Relaxed structures: Fm-3m Au(110) on Pmn21 Cu2MgSiS4(010)

8 cells of Au(110) on 2 of Cu2MgSiS4(010), with [1-12] along [101]; the film is strained by +0.8% and −4.1% in the plane and +3.0% along its normal. The learned potential PET-MAD placed the film on the substrate, for up to three pairs of terminations. DFT then relaxed up to 6 Å on each side of the interface, with the rest of the substrate held and the rest of the film rigid, and the same atoms of each slab alone.

The interface (Au64Cu24Mg12S48Si12), relaxed in r2SCAN+rVV10:
160
Lattice="6.1539 7.5068 0 -6.1539 7.5068 0 0 0 43.2" pbc="T T F"
S 0.742 1.722 6.756
S 0.742 5.784 6.759
S 0.742 9.229 6.756
S 0.742 13.29 6.759
Cu -3.332 5.642 7.479
Cu 2.822 5.642 7.479
Cu -3.332 9.366 7.475
Cu 2.822 9.366 7.475
S -2.111 7.505 7.665
S 4.043 7.505 7.665
Si -6.102 7.507 7.793
Si 0.052 7.506 7.793
Mg 0.133 3.753 7.989
Mg 0.133 11.259 7.989
S -2.358 3.752 8.141
S -2.358 11.258 8.141
S -5.477 7.51 9.869
S 0.677 7.51 9.869
Mg -3.014 7.508 9.968
Mg 3.14 7.508 9.968
Si -3.032 3.755 10.18
Si -3.032 11.262 10.18
S 0.988 3.755 10.282
S 0.988 11.262 10.282
Cu 0.01 1.832 11.047
Cu 0.008 5.68 11.045
Cu 0.01 9.339 11.047
Cu 0.008 13.187 11.045
S -2.264 5.487 11.172
S 3.89 5.487 11.172
S -2.263 9.531 11.174
S 3.891 9.531 11.174
S 0.801 1.72 13.218
S 0.801 5.787 13.218
S 0.801 9.226 13.218
S 0.801 13.294 13.218
Cu -3.085 5.612 13.32
Cu 3.069 5.612 13.32
Cu -3.085 9.402 13.32
Cu 3.069 9.402 13.32
S -2.09 7.507 14.135
S 4.064 7.507 14.135
Si -6.107 7.507 14.241
Si 0.047 7.507 14.241
Mg 0.06 3.753 14.385
Mg 0.06 11.26 14.385
S -2.392 3.753 14.48
S -2.392 11.26 14.48
S -5.469 7.507 16.281
S 0.685 7.507 16.281
Mg -3.017 7.507 16.376
Mg 3.137 7.507 16.376
Si -3.03 3.753 16.52
Si -3.03 11.26 16.52
S 0.987 3.753 16.627
S 0.987 11.26 16.627
Cu -0.008 1.858 17.441
Cu -0.008 5.648 17.441
Cu -0.008 9.365 17.441
Cu -0.008 13.155 17.441
S -2.276 5.473 17.544
S 3.878 5.473 17.544
S -2.276 9.54 17.544
S 3.878 9.54 17.544
S 0.79 1.692 19.603
S 0.801 5.751 19.594
S 0.801 9.218 19.603
S 0.768 13.272 19.613
Cu 3.072 5.611 19.701
Cu -3.122 5.654 19.674
Cu -3.1 9.396 19.692
Cu 3.068 9.385 19.698
S -2.078 7.511 20.485
S 4.036 7.501 20.545
Si 0.059 7.481 20.606
Si -6.13 7.488 20.653
Mg 0.011 3.719 20.753
S -2.447 3.786 20.804
S -2.397 11.244 20.845
Mg 0.071 11.235 20.821
S 0.77 7.424 22.636
S -5.542 7.557 22.691
Mg -3.119 7.576 22.677
Si -3.017 3.825 22.861
Mg 3.231 7.553 22.851
Si -3.009 11.238 22.89
S 0.997 3.682 22.996
S 1.007 11.166 23.107
Cu -0.055 13.091 23.555
S -2.196 5.596 23.772
S 4.045 9.678 23.841
S 3.872 5.443 23.936
Cu 0.03 9.134 23.891
S -2.275 9.506 23.912
Cu 0.15 5.596 23.991
Cu 0.007 2.65 24.848
Au 0.659 7.336 25.935
Au -3.889 9.159 25.933
Au -3.171 6.234 25.959
Au 1.438 4.578 26.061
Au -0.69 12.872 26.141
Au -2.288 3.41 26.206
Au 4.765 8.124 26.179
Au -0.008 10.085 26.237
Au -1.633 8.182 27.443
Au 0.112 2.558 27.532
Au -0.809 5.42 27.476
Au 3.047 6.341 27.471
Au -5.253 7.248 27.466
Au 2.292 9.039 27.505
Au -2.381 11.049 27.49
Au 1.573 11.905 27.543
Au -2.276 3.463 29.024
Au 1.548 4.474 29.04
Au -3.049 6.301 28.997
Au 0.727 7.252 29.024
Au 4.644 8.168 29.046
Au -3.81 9.134 29.032
Au -0.744 12.886 29.021
Au -0.031 10.059 29.075
Au 0.022 2.555 30.494
Au -0.766 5.366 30.5
Au 3.085 6.317 30.509
Au -5.358 7.24 30.496
Au -1.541 8.177 30.514
Au 2.311 9.116 30.499
Au -2.303 11.015 30.517
Au 1.567 11.938 30.514
Au -2.296 3.491 32.008
Au 1.55 4.43 32.008
Au -3.065 6.306 32.008
Au 0.781 7.245 32.008
Au 4.627 8.183 32.008
Au -3.834 9.121 32.008
Au 0.012 10.06 32.008
Au -0.758 12.875 32.008
Au 0.011 2.553 33.49
Au -0.758 5.368 33.49
Au 3.088 6.306 33.49
Au -5.373 7.244 33.49
Au -1.527 8.183 33.49
Au 2.319 9.121 33.49
Au -2.296 10.998 33.49
Au 1.55 11.936 33.49
Au -2.295 3.49 35.073
Au 1.552 4.428 35.073
Au -3.064 6.305 35.073
Au 0.782 7.243 35.073
Au 4.629 8.181 35.073
Au -3.833 9.12 35.073
Au 0.013 10.058 35.073
Au -0.756 12.873 35.073
Au 0.015 2.553 36.431
Au -0.754 5.368 36.431
Au 3.092 6.306 36.431
Au -5.37 7.245 36.431
Au -1.523 8.183 36.431
Au 2.323 9.122 36.431
Au -2.293 10.998 36.431
Au 1.553 11.937 36.431

The strained slab of Fm-3m Au(110) alone (Au64), relaxed in r2SCAN+rVV10:
64
Lattice="6.1539 7.5068 0 -6.1539 7.5068 0 0 0 24" pbc="T T F"
Au -2.3 3.48 6.886
Au 1.546 4.418 6.886
Au -3.069 6.295 6.886
Au 0.777 7.234 6.886
Au 4.623 8.172 6.886
Au -3.839 9.11 6.886
Au 0.008 10.049 6.886
Au -0.762 12.864 6.886
Au 0.008 2.542 8.217
Au -0.762 5.357 8.217
Au 3.085 6.295 8.217
Au -5.377 7.234 8.217
Au -1.531 8.172 8.217
Au 2.315 9.11 8.217
Au -2.3 10.987 8.217
Au 1.546 11.925 8.217
Au -2.3 3.48 9.794
Au 1.546 4.418 9.794
Au -3.07 6.295 9.794
Au 0.777 7.233 9.794
Au 4.623 8.171 9.794
Au -3.839 9.11 9.794
Au 0.007 10.048 9.794
Au -0.762 12.863 9.794
Au 0.007 2.541 11.244
Au -0.762 5.356 11.244
Au 3.084 6.295 11.244
Au -5.377 7.233 11.244
Au -1.531 8.171 11.244
Au 2.315 9.11 11.244
Au -2.3 10.986 11.244
Au 1.546 11.925 11.244
Au -2.3 3.479 12.759
Au 1.546 4.417 12.759
Au -3.07 6.294 12.759
Au 0.776 7.232 12.759
Au 4.623 8.171 12.759
Au -3.839 9.109 12.759
Au 0.007 10.047 12.759
Au -0.762 12.862 12.759
Au 0.007 2.54 14.241
Au -0.762 5.355 14.241
Au 3.084 6.294 14.241
Au -5.378 7.232 14.241
Au -1.532 8.17 14.241
Au 2.315 9.109 14.241
Au -2.301 10.985 14.241
Au 1.545 11.924 14.241
Au -2.299 3.477 15.824
Au 1.547 4.416 15.824
Au -3.068 6.292 15.824
Au 0.778 7.231 15.824
Au 4.624 8.169 15.824
Au -3.838 9.107 15.824
Au 0.009 10.046 15.824
Au -0.761 12.861 15.824
Au 0.011 2.541 17.182
Au -0.759 5.356 17.182
Au 3.087 6.294 17.182
Au -5.374 7.233 17.182
Au -1.528 8.171 17.182
Au 2.318 9.109 17.182
Au -2.297 10.986 17.182
Au 1.549 11.924 17.182
